Relaxed point defects in Si6Se (I-4m2)

Each is one defect in a periodic cell, named by the atoms that it adds and removes. Nearby atoms may have rearranged, and its site needn't be the most stable one. Unless it was free, the lattice is the bulk crystal's, which may come from another functional.

One interstitial Se atom (Se37Si216, charge +1, atomic moments summing to 0.4 μB), loosely relaxed in r2SCAN+rVV10:
253
Lattice="11.4071 0 0 0 11.4071 0 5.7036 5.7036 40.8681" pbc="T T T"
Si 3.81 1.924 1.333
Si 7.606 1.917 1.344
Si 11.402 1.926 1.327
Si 3.805 5.706 1.335
Si 7.603 5.71 1.348
Si 11.403 5.707 1.335
Si 3.806 9.517 1.346
Si 7.606 9.515 1.348
Si 11.406 9.517 1.343
Si 1.9 1.929 2.681
Si 5.706 1.931 2.714
Si 9.51 1.934 2.709
Si 1.9 5.696 2.694
Si 5.698 5.706 2.714
Si 9.508 5.708 2.713
Si 1.902 9.513 2.711
Si 5.706 9.518 2.72
Si 9.508 9.519 2.717
Si 1.901 11.443 4.04
Si 1.9 3.806 4.078
Si 5.71 3.82 4.108
Si 9.504 3.822 4.105
Si 1.899 7.592 4.057
Si 5.689 7.609 4.078
Si 9.509 7.61 4.077
Si 5.693 11.431 4.077
Si 9.523 11.435 4.068
Si 3.782 7.591 5.445
Si 7.598 7.609 5.431
Si 11.417 7.577 5.439
Si 11.427 11.447 5.428
Si 3.78 11.451 5.427
Si 7.614 11.528 5.418
Si 3.794 3.803 5.457
Si 11.416 3.803 5.46
Si 7.608 3.852 5.495
Si 3.669 9.529 6.747
Si 11.485 9.514 6.737
Si 7.546 9.573 6.678
Si 3.794 1.911 6.842
Si 11.414 1.908 6.843
Si 3.786 5.696 6.832
Si 11.426 5.694 6.84
Si 7.605 1.951 6.87
Si 7.611 5.757 6.885
Si 1.901 1.904 8.225
Si 5.689 1.904 8.221
Si 9.519 1.912 8.224
Si 1.906 5.691 8.228
Si 5.67 5.672 8.218
Si 9.548 5.687 8.232
Si 1.873 9.51 8.247
Si 5.489 9.566 8.174
Si 9.724 9.569 8.234
Se 7.621 8.558 8.92
Si 1.903 3.797 9.61
Si 5.692 3.788 9.612
Si 9.522 3.795 9.615
Si 5.504 7.538 9.611
Si 1.917 7.594 9.592
Si 1.896 11.416 9.607
Si 5.662 11.416 9.6
Si 9.544 11.437 9.62
Si 9.725 7.536 9.658
Si 7.599 11.346 10.946
Si 7.605 3.744 10.965
Si 3.796 3.79 10.991
Si 11.417 3.788 10.993
Si 3.784 11.41 10.993
Si 11.426 11.414 11.005
Si 3.723 7.588 11.089
Si 11.533 7.574 11.098
Si 7.639 7.537 11.155
Si 7.602 1.841 12.338
Si 3.793 1.896 12.373
Si 11.418 1.899 12.381
Si 7.595 5.574 12.414
Si 11.427 5.649 12.415
Si 3.783 5.657 12.407
Si 3.789 9.524 12.39
Si 7.608 9.5 12.407
Si 11.426 9.518 12.389
Si 5.706 13.287 13.724
Si 9.499 13.287 13.724
Si 5.689 5.67 13.764
Si 9.511 5.675 13.757
Si 13.308 5.663 13.796
Si 5.694 9.498 13.753
Si 9.52 9.499 13.753
Si 13.31 9.517 13.773
Si 13.311 13.302 13.758
Si 5.695 3.764 15.107
Si 9.506 3.767 15.1
Si 13.311 3.771 15.136
Si 5.701 7.589 15.09
Si 9.503 7.59 15.09
Si 13.309 7.595 15.098
Si 5.708 11.4 15.096
Si 9.505 11.401 15.096
Si 13.31 11.41 15.121
Se 3.81 3.758 16.525
Se 7.603 3.782 16.487
Se 11.394 3.764 16.514
Se 3.805 7.578 16.494
Se 7.602 7.59 16.483
Se 11.402 7.58 16.488
Se 3.814 11.392 16.501
Se 7.606 11.398 16.497
Se 11.398 11.395 16.501
Se 13.307 9.503 19.05
Se 5.706 5.702 19.053
Se 9.502 5.701 19.052
Se 13.306 5.7 19.05
Se 5.705 9.507 19.053
Se 9.503 9.502 19.053
Se 5.707 13.302 19.057
Se 9.501 13.307 19.057
Se 13.307 13.306 19.054
Si 3.802 5.702 20.45
Si 7.605 5.703 20.457
Si 11.404 5.703 20.451
Si 3.802 9.505 20.45
Si 7.604 9.504 20.456
Si 11.406 9.504 20.451
Si 3.803 13.307 20.453
Si 7.604 13.308 20.461
Si 11.404 13.307 20.454
Se 3.801 3.802 21.846
Se 11.407 3.802 21.846
Se 3.801 7.603 21.844
Se 11.407 7.603 21.847
Se 3.802 11.406 21.846
Se 11.409 11.404 21.847
Se 7.605 3.804 21.854
Se 7.606 7.604 21.852
Se 7.601 11.405 21.852
Se 5.705 5.704 24.417
Se 9.507 5.706 24.415
Se 13.309 5.705 24.418
Se 5.704 9.508 24.419
Se 9.508 9.506 24.417
Se 13.309 9.508 24.417
Se 5.705 13.311 24.416
Se 9.508 13.311 24.42
Se 13.309 13.309 24.417
Si 5.705 3.804 25.817
Si 9.508 3.807 25.817
Si 13.31 3.804 25.816
Si 5.705 7.606 25.816
Si 9.508 7.605 25.817
Si 13.31 7.607 25.817
Si 5.705 11.41 25.817
Si 9.508 11.408 25.816
Si 13.31 11.409 25.817
Si 3.804 3.805 27.161
Si 7.606 3.804 27.161
Si 11.409 3.805 27.161
Si 3.804 7.607 27.161
Si 7.606 7.607 27.161
Si 11.409 7.607 27.161
Si 3.804 11.409 27.161
Si 7.607 11.409 27.161
Si 11.409 11.409 27.161
Si 7.608 5.706 28.527
Si 11.409 5.706 28.527
Si 15.212 5.706 28.527
Si 7.608 9.508 28.528
Si 11.41 9.508 28.528
Si 15.212 9.508 28.528
Si 7.607 13.31 28.527
Si 11.41 13.311 28.527
Si 15.213 13.311 28.527
Si 5.707 5.707 29.894
Si 9.508 5.706 29.895
Si 13.311 5.706 29.894
Si 5.707 9.509 29.895
Si 9.509 9.509 29.895
Si 13.311 9.509 29.896
Si 5.706 13.311 29.895
Si 9.508 13.311 29.894
Si 13.311 13.311 29.894
Si 5.705 7.607 31.262
Si 9.507 7.607 31.262
Si 13.31 7.607 31.262
Si 5.705 11.41 31.262
Si 9.507 11.41 31.262
Si 13.31 11.41 31.262
Si 5.705 15.212 31.26
Si 9.507 15.212 31.261
Si 13.31 15.212 31.26
Si 7.606 7.608 32.631
Si 11.408 7.608 32.63
Si 15.211 7.608 32.63
Si 7.606 11.411 32.631
Si 11.408 11.411 32.63
Si 15.211 11.411 32.63
Si 7.606 15.213 32.629
Si 11.408 15.213 32.628
Si 15.211 15.213 32.628
Si 7.606 5.706 33.999
Si 11.408 5.706 33.997
Si 15.212 5.706 33.997
Si 7.606 9.509 33.999
Si 11.409 9.509 33.998
Si 15.212 9.509 33.998
Si 7.607 13.313 33.998
Si 11.408 13.313 33.996
Si 15.213 13.313 33.997
Si 5.704 5.706 35.367
Si 9.507 5.706 35.367
Si 13.31 5.706 35.364
Si 5.705 9.51 35.368
Si 9.507 9.51 35.367
Si 13.31 9.509 35.366
Si 5.706 13.314 35.367
Si 9.508 13.314 35.367
Si 13.31 13.314 35.363
Si 5.702 7.607 36.736
Si 9.506 7.608 36.735
Si 13.308 7.606 36.732
Si 5.703 11.413 36.735
Si 9.506 11.413 36.734
Si 13.308 11.414 36.731
Si 5.704 15.214 36.739
Si 9.505 15.214 36.739
Si 13.308 15.213 36.735
Si 7.604 7.609 38.103
Si 11.408 7.608 38.102
Si 15.206 7.608 38.102
Si 7.605 11.417 38.103
Si 11.408 11.416 38.1
Si 15.207 11.416 38.1
Si 7.604 15.217 38.11
Si 11.408 15.215 38.106
Si 15.207 15.216 38.105
Si 7.606 5.713 39.479
Si 11.41 5.71 39.475
Si 15.207 5.71 39.475
Si 7.606 9.513 39.465
Si 11.412 9.514 39.464
Si 15.204 9.514 39.464
Si 7.606 13.316 39.478
Si 11.41 13.314 39.474
Si 15.207 13.315 39.474
Si 5.7 5.715 40.843
Si 9.511 5.716 40.846
Si 13.309 5.714 40.848
Si 5.699 9.521 40.823
Si 9.511 9.518 40.826
Si 13.307 9.517 40.839
Si 5.701 13.317 40.843
Si 9.51 13.317 40.845
Si 13.308 13.316 40.847

Se in place of one Si atom (Se37Si215, charge +1, atomic moments summing to 0.3 μB), loosely relaxed in r2SCAN+rVV10:
252
Lattice="11.4071 0 0 0 11.4071 0 5.7036 5.7036 40.8681" pbc="T T T"
Si 0.001 0 0.007
Si 3.803 0.001 0.007
Si 7.604 0.001 0.007
Si 0 3.803 0.007
Si 3.803 3.803 0.007
Si 7.604 3.803 0.007
Si 0 7.605 0.008
Si 3.803 7.605 0.01
Si 7.605 7.605 0.01
Si 3.803 1.902 1.376
Si 7.605 1.902 1.376
Si 11.408 1.902 1.376
Si 3.803 5.703 1.377
Si 7.605 5.703 1.377
Si 11.407 5.704 1.377
Si 3.803 9.507 1.377
Si 7.606 9.507 1.377
Si 11.408 9.507 1.376
Si 1.902 1.904 2.746
Si 5.704 1.904 2.746
Si 9.507 1.903 2.746
Si 1.901 5.705 2.746
Si 5.704 5.705 2.747
Si 9.507 5.705 2.746
Si 1.902 9.509 2.746
Si 5.705 9.508 2.746
Si 9.507 9.508 2.746
Si 1.903 3.804 4.116
Si 5.705 3.804 4.116
Si 9.507 3.804 4.116
Si 1.903 7.607 4.115
Si 5.705 7.607 4.116
Si 9.507 7.607 4.115
Si 1.903 11.41 4.116
Si 5.705 11.409 4.116
Si 9.507 11.409 4.116
Si 3.803 3.803 5.486
Si 7.606 3.803 5.486
Si 11.409 3.803 5.486
Si 3.804 7.605 5.485
Si 7.606 7.605 5.485
Si 11.409 7.606 5.485
Si 3.803 11.408 5.486
Si 7.606 11.408 5.486
Si 11.408 11.408 5.486
Si 3.803 1.901 6.855
Si 7.605 1.901 6.855
Si 11.407 1.901 6.856
Si 3.803 5.704 6.855
Si 7.605 5.704 6.855
Si 11.407 5.704 6.855
Si 3.803 9.506 6.855
Si 7.604 9.506 6.855
Si 11.407 9.506 6.855
Si 1.901 1.901 8.224
Si 5.704 1.901 8.224
Si 9.506 1.901 8.224
Si 1.901 5.703 8.224
Si 5.704 5.703 8.225
Si 9.506 5.704 8.224
Si 1.902 9.506 8.224
Si 5.704 9.506 8.225
Si 9.506 9.506 8.224
Si 1.901 3.802 9.593
Si 5.703 3.802 9.594
Si 9.506 3.802 9.593
Si 1.901 7.604 9.593
Si 5.703 7.604 9.594
Si 9.506 7.605 9.593
Si 1.901 11.407 9.593
Si 5.703 11.407 9.594
Si 9.506 11.407 9.593
Si 3.802 3.8 10.961
Si 7.604 3.8 10.961
Si 11.407 3.801 10.961
Si 3.802 7.602 10.961
Si 7.604 7.603 10.961
Si 11.407 7.603 10.961
Si 3.802 11.405 10.961
Si 7.604 11.405 10.961
Si 11.407 11.405 10.961
Si 3.801 1.899 12.329
Si 7.603 1.899 12.329
Si 11.406 1.899 12.329
Si 3.801 5.701 12.329
Si 7.603 5.701 12.329
Si 11.406 5.702 12.329
Si 3.801 9.504 12.328
Si 7.603 9.504 12.329
Si 11.406 9.503 12.328
Si 5.702 5.703 13.695
Si 9.504 5.703 13.695
Si 13.307 5.703 13.695
Si 5.702 9.505 13.695
Si 9.505 9.505 13.695
Si 13.307 9.505 13.695
Si 5.702 13.307 13.695
Si 9.505 13.307 13.695
Si 13.307 13.307 13.695
Si 5.702 3.801 15.039
Si 9.505 3.802 15.039
Si 13.308 3.801 15.039
Si 5.704 7.604 15.039
Si 9.505 7.603 15.039
Si 13.307 7.604 15.039
Si 5.704 11.406 15.039
Si 9.503 11.406 15.039
Si 13.308 11.406 15.039
Se 3.802 3.801 16.439
Se 7.603 3.802 16.438
Se 11.407 3.802 16.438
Se 3.802 7.605 16.437
Se 7.605 7.603 16.439
Se 11.406 7.604 16.439
Se 3.803 11.407 16.438
Se 7.603 11.407 16.44
Se 11.406 11.406 16.437
Se 5.709 5.708 19.033
Se 9.506 5.706 19.015
Se 13.305 5.703 19.036
Se 5.7 9.502 19.029
Se 9.507 9.512 19.034
Se 13.309 9.502 19.022
Se 5.703 13.31 19.023
Se 9.505 13.3 19.031
Se 13.31 13.314 19.027
Si 3.805 5.702 20.423
Si 7.613 5.699 20.423
Si 11.399 5.705 20.422
Si 3.799 9.516 20.423
Si 7.602 9.503 20.423
Si 11.412 9.502 20.422
Si 3.805 13.301 20.421
Si 7.601 13.317 20.422
Si 11.409 13.311 20.422
Se 3.8 3.798 21.82
Se 7.602 3.804 21.835
Se 11.414 3.804 21.826
Se 3.804 7.609 21.817
Se 7.601 7.601 21.824
Se 11.409 7.604 21.829
Se 3.803 11.41 21.838
Se 7.609 11.41 21.817
Se 11.399 11.407 21.82
Se 5.709 5.702 24.407
Se 9.511 5.706 24.4
Se 13.311 5.704 24.403
Se 5.699 9.51 24.408
Se 9.503 9.508 24.403
Se 13.303 9.507 24.401
Se 5.704 13.31 24.414
Se 9.506 13.311 24.406
Se 13.307 13.309 24.403
Si 5.701 3.806 25.809
Si 9.509 3.807 25.8
Si 13.299 3.802 25.799
Si 5.703 7.606 25.797
Si 9.511 7.606 25.796
Si 13.299 7.606 25.796
Si 5.704 11.408 25.81
Si 9.512 11.41 25.8
Si 13.303 11.407 25.8
Si 3.797 7.606 27.14
Si 7.607 7.608 27.141
Si 3.795 3.795 27.152
Si 7.606 3.798 27.153
Si 11.404 3.801 27.156
Si 11.406 7.607 27.155
Si 3.799 11.415 27.153
Si 7.609 11.418 27.154
Si 11.408 11.412 27.156
Si 7.635 5.711 28.508
Si 11.405 5.705 28.522
Si 15.177 5.709 28.506
Si 7.638 9.504 28.508
Si 11.411 9.508 28.522
Si 15.18 9.502 28.508
Si 7.611 13.311 28.533
Si 11.409 13.31 28.529
Si 15.206 13.31 28.532
Si 5.702 5.571 29.793
Si 5.706 9.641 29.795
Si 9.512 5.697 29.903
Si 13.3 5.698 29.901
Si 9.516 9.515 29.901
Si 13.303 9.516 29.904
Si 5.705 13.31 29.893
Si 9.51 13.31 29.901
Si 13.307 13.31 29.902
Se 5.704 7.606 31.27
Si 9.522 7.607 31.253
Si 13.293 7.606 31.253
Si 5.703 11.423 31.296
Si 9.51 11.412 31.274
Si 13.304 11.413 31.275
Si 5.704 15.197 31.295
Si 9.511 15.207 31.275
Si 13.304 15.208 31.274
Si 7.613 11.415 32.648
Si 11.407 11.411 32.649
Si 15.2 11.415 32.647
Si 7.614 15.206 32.647
Si 11.407 15.209 32.649
Si 15.202 15.205 32.647
Si 11.407 7.607 32.658
Si 7.741 7.608 32.754
Si 15.075 7.606 32.753
Si 7.601 5.677 34.041
Si 11.408 5.701 34.018
Si 15.213 5.676 34.04
Si 7.602 9.537 34.042
Si 11.409 9.512 34.019
Si 15.214 9.536 34.041
Si 7.606 13.311 34.026
Si 11.408 13.31 34.02
Si 15.21 13.31 34.026
Si 5.703 5.702 35.409
Si 9.515 5.703 35.4
Si 13.3 5.703 35.4
Si 5.705 9.51 35.41
Si 9.516 9.509 35.4
Si 13.302 9.509 35.401
Si 5.704 13.309 35.394
Si 9.51 13.309 35.393
Si 13.306 13.309 35.393
Si 5.704 7.606 36.773
Si 9.505 7.606 36.765
Si 13.309 7.606 36.766
Si 5.705 11.415 36.772
Si 9.508 11.413 36.769
Si 13.308 11.414 36.769
Si 5.703 15.204 36.772
Si 9.507 15.205 36.768
Si 13.306 15.206 36.769
Si 7.607 7.606 38.139
Si 11.407 7.605 38.135
Si 15.208 7.606 38.139
Si 7.607 11.409 38.138
Si 11.408 11.411 38.139
Si 15.209 11.41 38.138
Si 7.606 15.209 38.138
Si 11.407 15.208 38.139
Si 15.207 15.21 38.138
Si 7.605 5.703 39.506
Si 11.408 5.704 39.505
Si 15.21 5.704 39.506
Si 7.606 9.508 39.507
Si 11.407 9.507 39.505
Si 15.209 9.508 39.506
Si 7.606 13.309 39.508
Si 11.407 13.309 39.51
Si 15.209 13.31 39.508
